Relaxed structures: Pm-3m LaPd3(110) on P-6m2 WC(10-10)

2 cells of LaPd3(110) on 6 of WC(10-10), with [1-10] along [1-210]; the film is strained by +1.6% and −1.8% in the plane and +0.3% along its normal. The learned potential PET-MAD placed the film on the substrate, for up to three pairs of terminations. DFT then relaxed up to 6 Å on each side of the interface, with the rest of the substrate held and the rest of the film rigid, and the same atoms of each slab alone.

The interface (30 C, 8 La, 24 Pd and 30 W atoms), relaxed in r2SCAN+rVV10:
92
Lattice="0 5.8098 0 -8.4986 0 0 0 0 35.84" pbc="T T F"
W -5.668 0 6.563
W -2.835 0 6.563
W -0.002 0 6.563
W -5.668 2.905 6.563
W -2.835 2.905 6.563
W -0.002 2.905 6.563
C -7.086 1.452 7.289
C -4.253 1.452 7.289
C -1.42 1.452 7.289
C -7.086 4.357 7.289
C -4.253 4.357 7.289
C -1.42 4.357 7.289
W -5.667 1.453 8.994
W -2.834 1.453 8.994
W -0.002 1.453 8.994
W -5.667 4.357 8.994
W -2.834 4.357 8.994
W -0.002 4.357 8.994
C -7.087 0 9.85
C -4.254 0 9.85
C -1.421 0 9.85
C -7.087 2.905 9.85
C -4.254 2.905 9.85
C -1.421 2.905 9.85
W -5.666 0 11.524
W -2.833 0 11.524
W 0 0 11.524
W -5.666 2.905 11.524
W -2.833 2.905 11.524
W 0 2.905 11.524
C -7.082 1.453 12.363
C -4.249 1.453 12.363
C -1.416 1.453 12.363
C -7.082 4.357 12.363
C -4.249 4.357 12.363
C -1.416 4.357 12.363
W -5.667 1.453 14.041
W -2.831 1.453 14.041
W 0 1.455 14.03
W -5.667 4.357 14.041
W -2.831 4.357 14.041
W 0 4.355 14.03
C -7.081 0 14.872
C -4.249 0 14.865
C -1.417 0 14.872
C -7.082 2.905 14.885
C -4.249 2.905 14.86
C -1.417 2.905 14.885
W 0 0 16.514
W -5.684 0 16.568
W -2.814 0 16.569
W -5.67 2.905 16.567
W -2.828 2.905 16.568
W 0 2.905 16.564
C -4.249 1.45 17.125
C -4.249 4.359 17.125
C -7.112 1.455 17.289
C -1.386 1.455 17.289
C -7.112 4.355 17.289
C -1.386 4.355 17.29
Pd -8.498 1.298 18.98
Pd -8.498 4.511 18.98
Pd -4.248 1.354 19.096
Pd -4.248 4.454 19.096
La -6.401 2.904 20.267
La -2.095 2.904 20.267
Pd -6.413 5.809 20.326
Pd -2.083 5.809 20.327
Pd -8.497 1.46 21.814
Pd -8.497 4.348 21.814
Pd -4.248 1.476 21.855
Pd -4.248 4.332 21.855
Pd -6.388 2.904 23.274
Pd -2.107 2.904 23.274
La -6.373 5.809 23.307
La -2.123 5.809 23.307
Pd -8.496 1.445 24.768
Pd -4.247 1.445 24.768
Pd -4.249 4.363 24.772
Pd 0 4.363 24.772
La -6.375 2.905 26.204
La -2.126 2.905 26.204
Pd -6.368 0.002 26.332
Pd -2.119 0.002 26.332
Pd -8.495 1.416 27.808
Pd -4.245 1.416 27.808
Pd -8.493 4.396 27.808
Pd -4.244 4.396 27.808
Pd -6.372 2.905 29.013
Pd -2.122 2.905 29.013
La -6.367 0.011 29.241
La -2.118 0.011 29.241

The strained slab of Pm-3m LaPd3(110) alone (8 La and 24 Pd atoms), relaxed in r2SCAN+rVV10:
32
Lattice="0 5.8098 0 -8.4986 0 0 0 0 24" pbc="T T F"
Pd -4.249 1.361 6.928
Pd 0 1.36 6.928
Pd -4.25 4.44 6.929
Pd 0 4.44 6.929
La -6.375 2.899 8.035
La -2.125 2.899 8.035
Pd -6.374 5.804 8.196
Pd -2.124 5.804 8.196
Pd -4.25 1.463 9.681
Pd 0 1.463 9.68
Pd -4.25 4.332 9.682
Pd -0.001 4.332 9.682
Pd -6.374 2.896 11.098
Pd -2.125 2.896 11.098
La -6.374 5.801 11.105
La -2.125 5.801 11.105
Pd -4.248 1.435 12.577
Pd 0.001 1.435 12.577
Pd -4.25 4.353 12.581
Pd -0.001 4.353 12.581
La -6.376 2.896 14.013
La -2.127 2.896 14.013
Pd -6.37 5.803 14.141
Pd -2.12 5.803 14.141
Pd -8.496 1.406 15.617
Pd -4.247 1.406 15.617
Pd -8.494 4.387 15.617
Pd -4.245 4.387 15.617
Pd -6.373 2.896 16.822
Pd -2.124 2.896 16.822
La -6.369 0.001 17.05
La -2.12 0.001 17.05

The interface (30 C, 8 La, 24 Pd and 30 W atoms), relaxed in r2SCAN+rVV10:
92
Lattice="0 5.8098 0 -8.4986 0 0 0 0 38.4" pbc="T T F"
W -5.668 0 7.469
W -2.835 0 7.469
W -0.002 0 7.469
W -5.668 2.905 7.469
W -2.835 2.905 7.469
W -0.002 2.905 7.469
C -7.086 1.452 8.196
C -4.253 1.452 8.196
C -1.42 1.452 8.196
C -7.086 4.357 8.196
C -4.253 4.357 8.196
C -1.42 4.357 8.196
W -5.667 1.453 9.9
W -2.834 1.453 9.9
W -0.002 1.453 9.9
W -5.667 4.357 9.9
W -2.834 4.357 9.9
W -0.002 4.357 9.9
C -7.087 0 10.756
C -4.254 0 10.756
C -1.421 0 10.756
C -7.087 2.905 10.756
C -4.254 2.905 10.756
C -1.421 2.905 10.756
W -5.666 0 12.43
W -2.833 0 12.43
W 0 0 12.43
W -5.666 2.905 12.43
W -2.833 2.905 12.43
W 0 2.905 12.43
C -7.082 1.453 13.269
C -4.249 1.453 13.269
C -1.416 1.453 13.269
C -7.082 4.357 13.269
C -4.249 4.357 13.269
C -1.416 4.357 13.269
W -8.496 1.458 14.948
W -5.666 1.459 14.945
W -2.835 1.458 14.948
W -8.497 4.363 14.949
W -5.666 4.362 14.941
W -2.834 4.363 14.949
C -7.081 0.008 15.791
C -4.25 0.008 15.791
C -1.416 0.005 15.79
C -7.074 2.912 15.782
C -4.257 2.912 15.781
C -1.416 2.914 15.774
W -8.495 0.005 17.477
W -2.836 0.006 17.477
W -8.491 2.922 17.456
W -5.665 2.936 17.476
W -2.841 2.922 17.456
W -5.665 5.806 17.47
C -1.416 1.478 18.097
C -7.058 1.46 18.194
C -4.272 1.46 18.194
C -1.416 4.34 18.233
C -7.091 4.375 18.192
C -4.24 4.374 18.193
Pd -5.665 1.501 19.867
Pd -1.415 2.543 19.865
La -7.751 4.569 20.654
La -3.576 4.571 20.653
Pd -7.875 1.637 21.202
Pd -3.454 1.639 21.202
Pd -5.664 0.173 22.401
Pd -1.415 0.188 22.441
Pd -5.664 3.118 22.366
Pd -1.415 3.214 22.501
Pd -7.752 4.568 23.834
Pd -3.577 4.567 23.834
La -7.788 1.658 23.978
La -3.541 1.658 23.978
Pd -5.664 0.199 25.393
Pd -1.415 0.199 25.393
Pd -5.664 3.104 25.393
Pd -1.415 3.104 25.393
La -7.789 4.556 26.831
La -3.539 4.556 26.831
Pd -7.787 1.675 26.934
Pd -3.538 1.675 26.934
Pd -5.662 0.263 28.281
Pd -1.413 0.263 28.281
Pd -5.663 3.069 28.401
Pd -1.414 3.069 28.401
Pd -7.79 4.465 29.641
Pd -3.54 4.465 29.641
La -7.784 1.627 30.014
La -3.534 1.627 30.014
Pd -5.667 5.441 30.902
Pd -1.417 5.441 30.902

The strained slab of Pm-3m LaPd3(110) alone (8 La and 24 Pd atoms), relaxed in r2SCAN+rVV10:
32
Lattice="0 5.8098 0 -8.4986 0 0 0 0 25.6" pbc="T T F"
Pd -1.417 2.828 7.291
Pd -5.673 2.595 7.387
La -7.788 4.66 8.217
La -3.542 4.668 8.224
Pd -7.862 1.672 8.564
Pd -3.479 1.683 8.565
Pd -5.668 0.323 9.765
Pd -1.42 0.263 9.856
Pd -5.667 3.297 9.94
Pd -1.419 3.252 9.933
Pd -7.783 4.7 11.267
Pd -3.554 4.7 11.27
La -7.789 1.781 11.396
La -3.548 1.78 11.397
Pd -5.669 0.325 12.822
Pd -1.42 0.325 12.822
Pd -5.669 3.23 12.822
Pd -1.42 3.23 12.822
La -7.793 4.683 14.26
La -3.544 4.683 14.26
Pd -7.792 1.802 14.363
Pd -3.542 1.802 14.363
Pd -5.667 0.39 15.71
Pd -1.418 0.39 15.71
Pd -5.668 3.195 15.83
Pd -1.418 3.195 15.83
Pd -7.794 4.592 17.07
Pd -3.545 4.592 17.07
La -7.788 1.753 17.442
La -3.539 1.753 17.442
Pd -5.671 5.567 18.331
Pd -1.422 5.567 18.331

The interface (30 C, 8 La, 24 Pd and 30 W atoms), relaxed in r2SCAN+rVV10:
92
Lattice="0 5.8098 0 -8.4986 0 0 0 0 38.4" pbc="T T F"
W -5.668 0 7.627
W -2.835 0 7.627
W -0.002 0 7.627
W -5.668 2.905 7.627
W -2.835 2.905 7.627
W -0.002 2.905 7.627
C -7.086 1.452 8.354
C -4.253 1.452 8.354
C -1.42 1.452 8.354
C -7.086 4.357 8.354
C -4.253 4.357 8.354
C -1.42 4.357 8.354
W -5.667 1.453 10.058
W -2.834 1.453 10.058
W -0.002 1.453 10.058
W -5.667 4.357 10.058
W -2.834 4.357 10.058
W -0.002 4.357 10.058
C -7.087 0 10.914
C -4.254 0 10.914
C -1.421 0 10.914
C -7.087 2.905 10.914
C -4.254 2.905 10.914
C -1.421 2.905 10.914
W -5.666 0 12.588
W -2.833 0 12.588
W 0 0 12.588
W -5.666 2.905 12.588
W -2.833 2.905 12.588
W 0 2.905 12.588
C -7.082 1.453 13.427
C -4.249 1.453 13.427
C -1.416 1.453 13.427
C -7.082 4.357 13.427
C -4.249 4.357 13.427
C -1.416 4.357 13.427
W -5.666 1.452 15.103
W -2.832 1.453 15.101
W -0.001 1.452 15.102
W -5.666 4.358 15.104
W -2.832 4.358 15.104
W 0 4.358 15.104
C -7.084 0.001 15.941
C -4.247 0.001 15.941
C -7.084 2.906 15.938
C -4.247 2.906 15.938
C -1.416 2.909 15.948
C -1.416 5.806 15.948
W -8.49 0.011 17.624
W -2.841 0.011 17.623
W -8.49 2.898 17.624
W -5.665 2.92 17.614
W -2.84 2.898 17.623
W -5.665 5.806 17.627
C -7.067 1.455 18.344
C -4.265 1.455 18.345
C -1.416 1.453 18.271
C -7.1 4.357 18.348
C -4.23 4.357 18.347
C -1.417 4.359 18.419
Pd -8.419 4.365 20.082
Pd -2.914 4.365 20.082
La -5.674 1.577 20.62
La -1.424 1.472 20.664
Pd -7.77 0.089 22.267
Pd -3.573 0.089 22.266
Pd -7.777 2.884 22.286
Pd -3.567 2.884 22.285
La -1.423 4.406 23.606
Pd -5.671 1.499 23.67
Pd -1.422 1.497 23.683
La -5.672 4.409 23.675
Pd -7.802 0.054 25.14
Pd -3.542 0.054 25.14
Pd -7.803 2.956 25.145
Pd -3.541 2.955 25.145
Pd -5.67 4.41 26.612
Pd -1.421 4.41 26.612
La -5.673 1.503 26.661
La -1.423 1.503 26.661
Pd -7.795 0.013 28.02
Pd -3.546 0.013 28.02
Pd -7.795 2.997 28.019
Pd -3.546 2.997 28.019
Pd -5.668 1.513 29.544
Pd -1.419 1.513 29.544
La -5.671 4.416 29.724
La -1.422 4.416 29.724
Pd -7.794 0.142 30.771
Pd -3.545 0.142 30.771
Pd -7.793 2.882 30.773
Pd -3.544 2.882 30.773

The strained slab of Pm-3m LaPd3(110) alone (8 La and 24 Pd atoms), relaxed in r2SCAN+rVV10:
32
Lattice="0 5.8098 0 -8.4986 0 0 0 0 24" pbc="T T F"
La -5.669 1.516 7.004
La -1.42 1.516 7.004
Pd -5.67 4.419 7.161
Pd -1.421 4.419 7.161
Pd -7.795 0.077 8.381
Pd -3.545 0.077 8.381
Pd -7.795 2.951 8.38
Pd -3.545 2.951 8.38
Pd -5.67 1.512 9.877
Pd -1.421 1.512 9.877
La -5.67 4.418 10.005
La -1.421 4.418 10.005
Pd -7.795 0.073 11.394
Pd -3.546 0.073 11.394
Pd -7.795 2.951 11.395
Pd -3.546 2.951 11.395
La -5.671 1.51 12.931
La -1.422 1.51 12.931
Pd -5.669 4.417 12.882
Pd -1.42 4.417 12.882
Pd -7.794 0.02 14.29
Pd -3.545 0.02 14.29
Pd -7.794 3.004 14.289
Pd -3.544 3.004 14.289
Pd -5.667 1.52 15.815
Pd -1.418 1.52 15.815
La -5.67 4.423 15.994
La -1.421 4.423 15.994
Pd -7.793 0.149 17.041
Pd -3.544 0.149 17.041
Pd -7.792 2.889 17.043
Pd -3.542 2.889 17.043
